Relaxed structures: CaAuZn2Ge

One point defect at a time was put into CaAuZn2Ge: Au vacancy; Ca-on-Au antisite. The perfect cell has 25 atoms. Its lattice was held, and the atoms relaxed.

CaAuZn2Ge (I4mm), relaxed in r2SCAN+SOC:
{"group": "I4mm", "cell": {"a": 4.154, "c": 11.122}, "sites": [["Au", "2a", 0, 0, 0.6181], ["Ca", "2a", 0, 0, 0.0022], ["Ge", "2a", 0, 0, 0.3912], ["Zn", "4b", 0, 0.5, 0.2609]]}

A neutral Au vacancy in CaAuZn2Ge (I4mm), 25-atom cell, relaxed in r2SCAN:
{"group": "I4", "cell": {"a": 9.296, "c": 11.148}, "sites": [["Au", "8c", 0.1051, 0.6999, 0.5184], ["Ca", "2a", 0, 0, 0.406], ["Ca", "8c", 0.0994, 0.7002, 0.9026], ["Ge", "2a", 0, 0, 0.8035], ["Ge", "8c", 0.1021, 0.7009, 0.2886], ["Zn", "4b", 0, 0.5, 0.1601], ["Zn", "8c", 0.0946, 0.192, 0.158], ["Zn", "8c", 0.095, 0.1956, 0.6621]]}

A neutral Au vacancy in CaAuZn2Ge (I4mm), 25-atom cell, relaxed in PBEsol:
{"group": "I4", "cell": {"a": 9.231, "c": 11.088}, "sites": [["Au", "8c", 0.1048, 0.7008, 0.5182], ["Ca", "2a", 0, 0, 0.4054], ["Ca", "8c", 0.0995, 0.6986, 0.9023], ["Ge", "2a", 0, 0, 0.811], ["Ge", "8c", 0.1028, 0.7016, 0.2888], ["Zn", "4b", 0, 0.5, 0.16], ["Zn", "8c", 0.0933, 0.1903, 0.1552], ["Zn", "8c", 0.0941, 0.1936, 0.6636]]}

A neutral Ca-on-Au antisite in CaAuZn2Ge (I4mm), 25-atom cell, relaxed in r2SCAN:
{"group": "I4", "cell": {"a": 9.296, "c": 11.148}, "sites": [["Au", "8c", 0.0942, 0.7112, 0.5044], ["Ca", "2a", 0, 0, 0.076], ["Ca", "2a", 0, 0, 0.3965], ["Ca", "8c", 0.0953, 0.6939, 0.9055], ["Ge", "2a", 0, 0, 0.8153], ["Ge", "8c", 0.1004, 0.7018, 0.2795], ["Zn", "4b", 0, 0.5, 0.1482], ["Zn", "8c", 0.089, 0.1889, 0.661], ["Zn", "8c", 0.1262, 0.2498, 0.1701]]}

A neutral Ca-on-Au antisite in CaAuZn2Ge (I4mm), 25-atom cell, relaxed in PBEsol:
{"group": "I4", "cell": {"a": 9.231, "c": 11.088}, "sites": [["Au", "8c", 0.094, 0.7123, 0.5041], ["Ca", "2a", 0, 0, 0.0752], ["Ca", "2a", 0, 0, 0.3943], ["Ca", "8c", 0.0952, 0.6941, 0.9055], ["Ge", "2a", 0, 0, 0.8162], ["Ge", "8c", 0.1008, 0.7007, 0.2801], ["Zn", "4b", 0, 0.5, 0.1471], ["Zn", "8c", 0.089, 0.1886, 0.6615], ["Zn", "8c", 0.1259, 0.2495, 0.1705]]}

A neutral Ca-on-Au antisite in CaAuZn2Ge (I4mm), 25-atom cell, relaxed in r2SCAN+SOC:
{"group": "I4", "cell": {"a": 9.288, "c": 11.122}, "sites": [["Au", "8c", 0.0953, 0.7102, 0.5047], ["Ca", "2a", 0, 0, 0.075], ["Ca", "2a", 0, 0, 0.3973], ["Ca", "8c", 0.0957, 0.6935, 0.9057], ["Ge", "2a", 0, 0, 0.814], ["Ge", "8c", 0.1006, 0.7015, 0.2801], ["Zn", "4b", 0, 0.5, 0.1479], ["Zn", "8c", 0.089, 0.1894, 0.6599], ["Zn", "8c", 0.1259, 0.2493, 0.1707]]}
